Relaxed structures: Fd-3m Ag2MoO4(111) on Cccm SrGa2Te4(010)

2 cells of Ag2MoO4(111) on 1 of SrGa2Te4(010), with [1-10] along [100]; the film is strained by +3.5% and +2.9% in the plane and −4.3% along its normal. The learned potential PET-MAD placed the film on the substrate, for up to three pairs of terminations. DFT then relaxed up to 6 Å on each side of the interface, with the rest of the substrate held and the rest of the film rigid, and the same atoms of each slab alone.

The interface (32 Ag, 16 Ga, 16 Mo, 64 O, 8 Sr and 32 Te atoms), relaxed in r2SCAN+rVV10:
168
Lattice="6.7235 0 0 0 11.715 0 0 0 56" pbc="T T F"
Sr 0.004 8.78 6.504
Te 1.479 5.846 6.639
Te 5.245 11.707 6.639
Ga 3.486 0.093 8.61
Te 1.787 2.076 8.63
Te 4.939 3.77 8.621
Ga 3.24 5.758 8.609
Ga 0.092 0.115 8.801
Ga 6.631 5.733 8.801
Te 4.923 7.804 8.839
Te 1.805 9.762 8.838
Te 5.052 0.011 10.745
Te 1.675 5.843 10.743
Sr 3.362 2.929 11.627
Sr 3.362 8.786 11.627
Te 1.757 0 12.518
Te 4.967 5.857 12.518
Ga 6.716 0 14.459
Te 5.043 2.04 14.547
Te 1.681 3.817 14.547
Ga 0.008 5.857 14.459
Te 1.681 7.897 14.547
Te 5.043 9.675 14.547
Ga 3.37 0 14.636
Ga 3.354 5.857 14.636
Te 1.605 0 16.576
Te 5.118 5.857 16.576
Sr 0 2.929 17.467
Sr 0 8.786 17.467
Te 5.118 0 18.358
Te 1.605 5.857 18.358
Ga 3.354 0 20.299
Ga 3.37 5.857 20.299
Te 1.681 2.04 20.387
Te 5.043 3.817 20.387
Te 5.043 7.897 20.387
Te 1.681 9.675 20.387
Ga 0.008 0 20.476
Ga 6.716 5.857 20.476
Te 4.967 0 22.416
Te 1.757 5.857 22.416
Sr 3.362 2.929 23.307
Sr 3.362 8.786 23.307
Te 5.016 5.854 24.083
Te 1.762 0.027 24.153
Ga 0.036 0.06 26.135
Ga 6.67 5.836 26.139
Ga 3.313 5.937 26.102
Te 5.049 2.075 26.203
Te 1.605 7.91 26.201
Te 5.066 9.756 26.172
Ga 3.36 0.051 26.288
Te 1.671 3.841 26.259
Te 4.93 5.971 28.122
Te 1.632 0.114 28.224
Ag 5.621 8.771 28.625
Ag 1.991 9.154 28.737
Ag 3.019 4.02 28.826
Sr 6.267 3.017 29.324
O 3.838 8.641 30.111
O 0.475 8.049 30.238
O 1.644 3.081 30.341
O 6.321 0.714 30.416
O 2.443 5.959 30.395
O 4.262 2.418 30.623
O 6.422 5.26 30.593
O 3.623 11.312 30.624
Mo 0.906 6.509 31.011
Mo 4.739 0.802 31.224
Ag 1.185 10.798 31.21
Ag 4.421 5.254 31.678
Mo 4.203 9.012 31.81
O 5.617 10.085 32.049
Mo 1.752 2.859 32.112
O 2.014 1.151 32.481
O 4.631 7.466 32.554
O 0.191 3.318 32.739
O 2.718 9.574 32.657
O 1.042 6.697 32.794
O 2.987 3.935 32.858
O 4.905 0.89 33.016
Ag 1.036 8.749 34.008
Ag 6.585 11.5 33.985
Ag 4.829 2.95 34.066
Ag 6.198 5.67 34.056
Ag 2.94 5.981 34.145
Ag 3.063 11.632 34.189
O 2.716 2.062 35.449
O 6.078 7.919 35.449
O 6.561 2.02 35.471
O 1.317 4.579 35.47
O 4.668 4.834 35.456
O 3.2 7.877 35.471
O 4.679 10.437 35.47
O 1.306 10.691 35.456
Mo 1.277 2.896 36.045
Mo 4.639 8.754 36.045
Ag 4.66 0.931 36.65
Ag 1.298 6.788 36.65
Mo 4.675 4.83 37.25
Mo 1.314 10.687 37.25
O 1.283 2.893 37.838
O 4.636 3.147 37.825
O 6.117 5.702 37.824
O 4.645 8.751 37.838
O 1.275 9.005 37.825
O 2.755 11.559 37.824
O 3.24 5.662 37.855
O 6.601 11.52 37.855
Ag 2.976 1.909 39.196
Ag 6.339 1.908 39.2
Ag 1.294 4.837 39.202
Ag 2.977 7.766 39.2
Ag 6.338 7.766 39.196
Ag 4.656 10.694 39.202
O 1.317 0.674 40.573
O 4.668 0.929 40.56
O 3.2 3.972 40.575
O 6.078 4.014 40.552
O 4.679 6.532 40.573
O 1.306 6.786 40.56
O 6.561 9.829 40.575
O 2.716 9.872 40.552
Mo 4.639 4.849 41.148
Mo 1.277 10.706 41.148
Ag 1.298 2.883 41.753
Ag 4.66 8.741 41.753
Mo 4.675 0.925 42.354
Mo 1.314 6.782 42.354
O 6.117 1.797 42.927
O 4.645 4.846 42.942
O 1.275 5.099 42.929
O 2.755 7.655 42.927
O 1.283 10.703 42.942
O 4.636 10.957 42.929
O 3.24 1.758 42.959
O 6.601 7.615 42.959
Ag 1.281 1.025 44.211
Ag 6.339 3.863 44.237
Ag 3.026 4.023 44.357
Ag 4.321 7.047 44.388
Ag 2.984 9.648 44.394
Ag 5.939 9.675 44.352
O 3.181 0.043 45.397
O 2.001 6.174 45.542
O 6.189 0.087 45.615
O 1.348 3.021 45.593
O 1.008 8.853 45.58
O 4.647 2.523 45.661
O 5.844 6.566 45.859
Mo 4.625 0.807 46.138
Mo 0.768 7.207 46.234
Ag 4.845 4.622 46.578
O 4.634 9.595 46.693
Ag 1.343 11.133 46.788
Mo 1.38 3.278 47.383
O 0.075 4.337 47.798
O 4.453 0.708 47.862
O 2.929 4.022 47.888
O 1.052 7.287 47.975
O 1.168 1.726 48.201
Ag 3.249 6.036 48.376
Mo 4.172 9.545 48.386
O 2.542 10.232 48.569
O 4.079 7.863 48.862
Ag 0.532 9.237 48.886
Ag 6.522 0.346 48.986
O 5.426 10.273 49.494

The strained slab of Fd-3m Ag2MoO4(111) alone (32 Ag, 16 Mo and 64 O atoms), relaxed in r2SCAN+rVV10:
112
Lattice="6.7235 0 0 0 11.715 0 0 0 33.6" pbc="T T F"
O 2.048 5.231 6.507
Ag 3.208 3.474 6.992
Ag 3.874 6.308 7.116
O 0.733 7.632 7.142
O 5.903 5.275 7.484
Mo 0.819 5.954 7.642
Ag 6.688 9.489 7.622
O 4.549 2.049 7.767
O 4.435 8.252 7.996
O 1.108 3.108 8.135
O 6.336 11.505 8.098
O 3.476 11.148 8.22
Mo 4.779 0.512 8.607
Ag 4.695 4.414 9.219
O 1.308 5.921 9.331
Ag 1.521 10.87 9.461
Mo 4.175 8.353 9.738
Mo 1.3 2.985 9.856
O 2.51 8.937 10.146
O 1.334 1.262 10.315
O 4.749 0.808 10.391
O 2.871 3.708 10.369
O 4.468 6.724 10.413
O 5.401 9.424 10.394
O 6.587 3.731 10.615
Ag 2.638 5.865 11.626
Ag 6.396 5.875 11.587
Ag 0.945 8.507 11.598
Ag 6.421 11.495 11.625
Ag 4.661 2.793 11.78
Ag 3.028 11.697 11.772
O 2.717 2.063 13.037
O 4.669 4.835 13.044
O 6.079 7.92 13.037
O 1.307 10.692 13.044
O 6.563 2.021 13.059
O 1.318 4.58 13.058
O 3.201 7.878 13.059
O 4.68 10.438 13.058
Mo 1.278 2.897 13.633
Mo 4.64 8.755 13.633
Ag 4.661 0.932 14.238
Ag 1.299 6.789 14.238
Mo 4.677 4.831 14.838
Mo 1.315 10.688 14.838
O 1.284 2.894 15.426
O 4.638 3.148 15.413
O 3.241 5.663 15.443
O 6.118 5.703 15.412
O 4.646 8.752 15.426
O 1.276 9.006 15.413
O 6.603 11.521 15.443
O 2.757 11.561 15.412
Ag 2.977 1.91 16.784
Ag 6.34 1.909 16.788
Ag 1.296 4.838 16.79
Ag 2.978 7.767 16.788
Ag 6.339 7.767 16.784
Ag 4.657 10.695 16.79
O 4.669 0.93 18.148
O 6.079 4.015 18.14
O 1.307 6.787 18.148
O 2.717 9.873 18.14
O 1.318 0.675 18.161
O 3.201 3.973 18.163
O 4.68 6.533 18.161
O 6.563 9.831 18.163
Mo 4.64 4.85 18.736
Mo 1.278 10.707 18.736
Ag 1.299 2.884 19.341
Ag 4.661 8.742 19.341
Mo 4.677 0.926 19.942
Mo 1.315 6.783 19.942
O 3.241 1.759 20.547
O 6.118 1.798 20.515
O 4.646 4.847 20.529
O 1.276 5.101 20.517
O 6.603 7.616 20.547
O 2.757 7.655 20.515
O 1.284 10.704 20.529
O 4.638 10.958 20.517
Ag 1.283 1.026 21.799
Ag 6.34 3.864 21.825
Ag 3.027 4.024 21.945
Ag 5.94 9.676 21.939
Ag 4.322 7.048 21.976
Ag 2.986 9.649 21.982
O 3.183 0.044 22.985
O 2.002 6.175 23.13
O 6.19 0.088 23.203
O 4.649 2.524 23.249
O 1.349 3.022 23.181
O 1.009 8.854 23.168
O 5.845 6.567 23.447
Mo 4.626 0.808 23.726
Mo 0.769 7.208 23.822
Ag 4.846 4.623 24.166
O 4.635 9.596 24.28
Ag 1.344 11.134 24.376
Mo 1.382 3.279 24.971
O 4.454 0.709 25.45
O 0.076 4.338 25.386
O 2.931 4.023 25.476
O 1.053 7.288 25.563
O 1.169 1.726 25.789
Ag 3.251 6.037 25.964
Mo 4.173 9.546 25.974
O 2.543 10.232 26.157
O 4.081 7.864 26.45
Ag 0.533 9.238 26.474
Ag 6.523 0.347 26.574
O 5.427 10.274 27.082

The interface (32 Ag, 16 Ga, 16 Mo, 64 O, 8 Sr and 32 Te atoms), relaxed in r2SCAN+rVV10:
168
Lattice="6.7235 0 0 0 11.715 0 0 0 60.48" pbc="T T F"
Sr 0.004 8.78 7.938
Te 1.479 5.846 8.073
Te 5.245 11.707 8.073
Ga 3.486 0.093 10.044
Ga 3.24 5.758 10.043
Te 1.787 2.076 10.064
Te 4.939 3.77 10.055
Ga 0.092 0.115 10.235
Ga 6.631 5.733 10.235
Te 4.923 7.804 10.273
Te 1.805 9.762 10.272
Te 5.052 0.011 12.18
Te 1.675 5.843 12.177
Sr 3.362 2.929 13.061
Sr 3.362 8.786 13.061
Te 1.757 0 13.952
Te 4.967 5.857 13.952
Ga 6.716 0 15.893
Ga 0.008 5.857 15.893
Te 5.043 2.04 15.981
Te 1.681 3.817 15.981
Te 1.681 7.897 15.981
Te 5.043 9.675 15.981
Ga 3.37 0 16.07
Ga 3.354 5.857 16.07
Te 1.605 0 18.01
Te 5.118 5.857 18.01
Sr 0 2.929 18.901
Sr 0 8.786 18.901
Te 5.118 0 19.792
Te 1.605 5.857 19.792
Ga 3.354 0 21.733
Ga 3.37 5.857 21.733
Te 1.681 2.04 21.821
Te 5.043 3.817 21.821
Te 5.043 7.897 21.821
Te 1.681 9.675 21.821
Ga 0.008 0 21.91
Ga 6.716 5.857 21.91
Te 4.967 0 23.85
Te 1.757 5.857 23.85
Sr 3.362 2.929 24.741
Sr 3.362 8.786 24.741
Te 4.999 5.895 25.691
Te 1.784 11.703 25.706
Te 5.102 2.041 27.496
Te 1.693 3.857 27.56
Ga 0.085 5.968 27.592
Ga 0.071 11.694 27.695
Ga 3.412 0.051 27.811
Ga 3.331 5.897 27.759
Te 1.745 7.959 27.756
Te 5.066 9.711 27.762
Te 5.109 5.779 29.726
Te 1.71 11.665 29.783
Sr 0.045 2.773 30.236
Ag 4.819 8.447 30.267
O 1.811 5.776 30.476
O 5.422 0.709 30.62
O 4.346 9.981 31.926
Mo 1.491 5.623 32.145
Mo 4.875 11.706 32.11
O 0.641 3.999 32.229
Ag 5.047 6.566 32.589
O 0.534 7.068 32.64
O 3.615 1.088 32.737
O 3.076 5.603 32.946
O 6.273 0.059 33.19
Ag 1.923 11.58 33.644
Ag 3.659 8.815 33.691
Ag 3.916 3.05 33.84
Ag 0.706 8.858 33.93
Ag 0.123 2.869 33.954
O 1.059 5.044 34.93
O 2.199 1.879 35.048
O 4.285 10.833 35.042
O 2.634 7.483 35.116
O 5.622 7.752 35.05
O 5.74 1.638 35.299
O 3.942 4.766 35.299
O 0.539 10.63 35.297
Mo 2.503 5.763 35.624
Mo 5.761 11.601 35.629
Ag 5.797 3.879 36.438
Ag 2.427 9.658 36.419
Mo 2.312 1.843 36.821
Mo 5.674 7.7 36.821
O 2.273 0.16 37.396
O 0.876 2.675 37.426
O 3.754 2.715 37.395
O 2.281 5.764 37.409
O 5.635 6.017 37.396
O 4.238 8.533 37.426
O 0.392 8.572 37.395
O 5.643 11.621 37.409
Ag 5.654 1.85 38.773
Ag 0.614 4.779 38.771
Ag 3.975 4.779 38.767
Ag 2.293 7.707 38.773
Ag 0.613 10.637 38.767
Ag 3.976 10.636 38.771
O 0.836 0.985 40.146
O 3.714 1.027 40.123
O 2.315 3.545 40.145
O 5.666 3.799 40.131
O 4.198 6.843 40.146
O 0.353 6.885 40.123
O 5.677 9.402 40.145
O 2.304 9.657 40.131
Mo 2.275 1.861 40.72
Mo 5.637 7.719 40.72
Ag 2.296 5.754 41.324
Ag 5.658 11.611 41.324
Mo 5.674 3.795 41.925
Mo 2.312 9.653 41.925
O 2.281 1.859 42.513
O 5.635 2.113 42.5
O 4.238 4.628 42.53
O 0.392 4.667 42.498
O 5.643 7.716 42.513
O 2.273 7.97 42.5
O 0.876 10.485 42.53
O 3.754 10.525 42.498
Ag 0.614 0.874 43.875
Ag 3.975 0.874 43.871
Ag 2.293 3.802 43.877
Ag 0.613 6.732 43.871
Ag 3.976 6.731 43.875
Ag 5.654 9.66 43.877
O 4.198 2.938 45.249
O 0.353 2.98 45.227
O 5.677 5.497 45.248
O 2.304 5.752 45.235
O 0.836 8.795 45.249
O 3.714 8.837 45.227
O 2.315 11.355 45.248
O 5.666 11.609 45.235
Mo 5.637 3.814 45.823
Mo 2.275 9.671 45.823
Ag 2.235 1.876 46.186
Ag 5.725 7.685 46.251
Mo 2.404 5.695 47.032
Mo 5.602 11.686 47.023
O 4.103 0.761 47.437
O 2.335 3.939 47.401
O 3.879 6.721 47.385
O 5.571 3.831 47.59
O 0.953 6.508 47.576
O 2.208 9.699 47.595
O 0.257 0.9 47.684
O 5.574 10.027 47.676
Ag 2.138 0.257 48.692
Ag 0.108 8.673 48.799
Ag 5.325 5.99 48.927
Ag 3.785 8.578 48.937
Ag 3.541 2.956 49.014
Ag 0.271 2.878 49.205
O 2.946 5.406 49.462
O 4.976 1.661 50.078
O 3.522 10.707 50.075
O 0.149 5.077 50.16
O 1.501 7.857 50.247
Mo 1.634 6.046 50.508
Ag 1.481 10.293 50.828
Mo 4.698 0.118 50.971
O 6.23 10.984 51.182
O 2.095 5.781 52.114
O 4.013 0.478 52.477

The strained slab of Fd-3m Ag2MoO4(111) alone (32 Ag, 16 Mo and 64 O atoms), relaxed in r2SCAN+rVV10:
112
Lattice="6.7235 0 0 0 11.715 0 0 0 35.84" pbc="T T F"
O 5.048 0.154 6.856
O 2.074 6.405 7.117
Ag 2.98 8.215 7.7
O 0.783 4.119 8.507
Mo 4.758 11.504 8.478
Mo 1.454 5.753 8.642
O 3.929 9.869 8.555
O 3.712 1.091 9.169
O 0.192 6.886 9.228
O 6.331 11.432 9.322
Ag 1.665 0.354 9.793
O 2.824 5.731 9.771
Ag 0.165 2.892 10.172
Ag 0.596 8.858 10.302
Ag 3.979 2.979 10.374
Ag 5.332 5.675 10.371
Ag 3.564 8.75 10.449
O 4.338 10.826 11.547
O 5.898 1.577 11.612
O 2.242 1.888 11.589
O 0.884 4.954 11.648
O 5.573 7.772 11.584
O 2.386 7.477 11.784
O 0.531 10.632 11.754
O 3.878 4.727 11.873
Mo 2.384 5.729 12.16
Mo 5.795 11.588 12.158
Ag 5.783 3.784 12.946
Ag 2.39 9.717 12.952
Mo 2.311 1.857 13.361
Mo 5.673 7.714 13.361
O 2.272 0.174 13.937
O 3.753 2.729 13.935
O 2.281 5.777 13.949
O 5.634 6.031 13.937
O 0.391 8.586 13.935
O 5.642 11.635 13.949
O 0.876 2.689 13.966
O 4.237 8.547 13.966
Ag 5.654 1.864 15.313
Ag 0.613 4.792 15.311
Ag 3.974 4.793 15.307
Ag 2.292 7.721 15.313
Ag 3.975 10.65 15.311
Ag 0.612 10.651 15.307
O 0.836 0.999 16.686
O 3.714 1.041 16.664
O 2.314 3.559 16.685
O 5.665 3.813 16.671
O 0.352 6.899 16.664
O 4.197 6.856 16.686
O 5.676 9.416 16.685
O 2.304 9.671 16.671
Mo 2.275 1.875 17.26
Mo 5.636 7.733 17.26
Ag 2.296 5.768 17.864
Ag 5.657 11.625 17.864
Mo 5.673 3.809 18.465
Mo 2.311 9.667 18.465
O 5.634 2.126 19.04
O 0.391 4.681 19.039
O 2.272 7.984 19.04
O 3.753 10.539 19.039
O 2.281 1.872 19.053
O 4.237 4.642 19.07
O 5.642 7.73 19.053
O 0.876 10.499 19.07
Ag 0.613 0.887 20.415
Ag 3.974 0.888 20.411
Ag 2.292 3.816 20.417
Ag 0.612 6.745 20.411
Ag 3.975 6.745 20.415
Ag 5.654 9.674 20.417
O 0.352 2.994 21.767
O 4.197 2.951 21.79
O 5.676 5.511 21.788
O 2.304 5.766 21.775
O 0.836 8.809 21.79
O 3.714 8.851 21.767
O 2.314 11.369 21.788
O 5.665 11.623 21.775
Mo 5.636 3.828 22.363
Mo 2.275 9.685 22.363
Ag 2.234 1.89 22.727
Ag 5.725 7.699 22.791
Mo 2.403 5.709 23.572
Mo 5.602 11.7 23.564
O 2.334 3.953 23.941
O 3.878 6.735 23.925
O 4.102 0.775 23.977
O 5.57 3.845 24.13
O 0.953 6.522 24.116
O 2.208 9.713 24.135
O 0.256 0.913 24.224
O 5.573 10.041 24.216
Ag 2.137 0.271 25.232
Ag 0.108 8.687 25.339
Ag 5.325 6.004 25.468
Ag 3.784 8.591 25.477
Ag 3.54 2.97 25.554
Ag 0.271 2.892 25.745
O 2.945 5.42 26.002
O 4.976 1.675 26.619
O 3.521 10.721 26.615
O 0.149 5.091 26.701
O 1.5 7.871 26.787
Mo 1.633 6.06 27.048
Ag 1.48 10.307 27.368
Mo 4.698 0.132 27.512
O 6.23 10.998 27.722
O 2.095 5.795 28.654
O 4.012 0.492 29.017
